Relaxed structures from a DFT study of gaseous AlH3(PH3); name: trihydrido(phosphine)aluminium

They can include metastable forms and fragments. An ion may have rearranged or come apart. Learned potentials proposed many of the starting structures.

The neutral form of AlH3(PH3) (1 Al, 6 H and 1 P atoms, singlet), relaxed in ωB97X-D3(BJ):
8
pbc="F F F"
Al -0.862 -1.1 -0.311
H 0.274 -2.12 -0.772
H -1.724 -0.363 -1.433
H -1.495 -1.272 1.143
P 0.649 0.827 0.234
H 1.634 0.65 1.221
H 1.452 1.36 -0.789
H 0.071 2.018 0.707

The cation of AlH3(PH3) (1 Al, 6 H and 1 P atoms, charge +1, doublet), relaxed in ωB97X-D3(BJ):
8
pbc="F F F"
Al -0.896 -0.729 -0.51
H -0.125 -2.153 -0.12
H -1.913 -0.352 -1.616
H -0.993 -1.729 0.818
P 0.693 0.939 0.224
H 1.559 0.503 1.235
H 1.551 1.413 -0.778
H 0.123 2.109 0.745

The anion of AlH3(PH3) (1 Al, 6 H and 1 P atoms, charge -1, doublet), relaxed in ωB97X-D3(BJ):
8
pbc="F F F"
Al -0.594 -1.118 -0.276
H -0.213 -2.477 -1.101
H -1.89 -0.364 -0.921
H -0.79 -1.415 1.316
P 1.472 1.816 0.119
H 0.715 -0.048 -0.42
H 1.154 1.367 1.424
H 0.145 2.238 -0.141
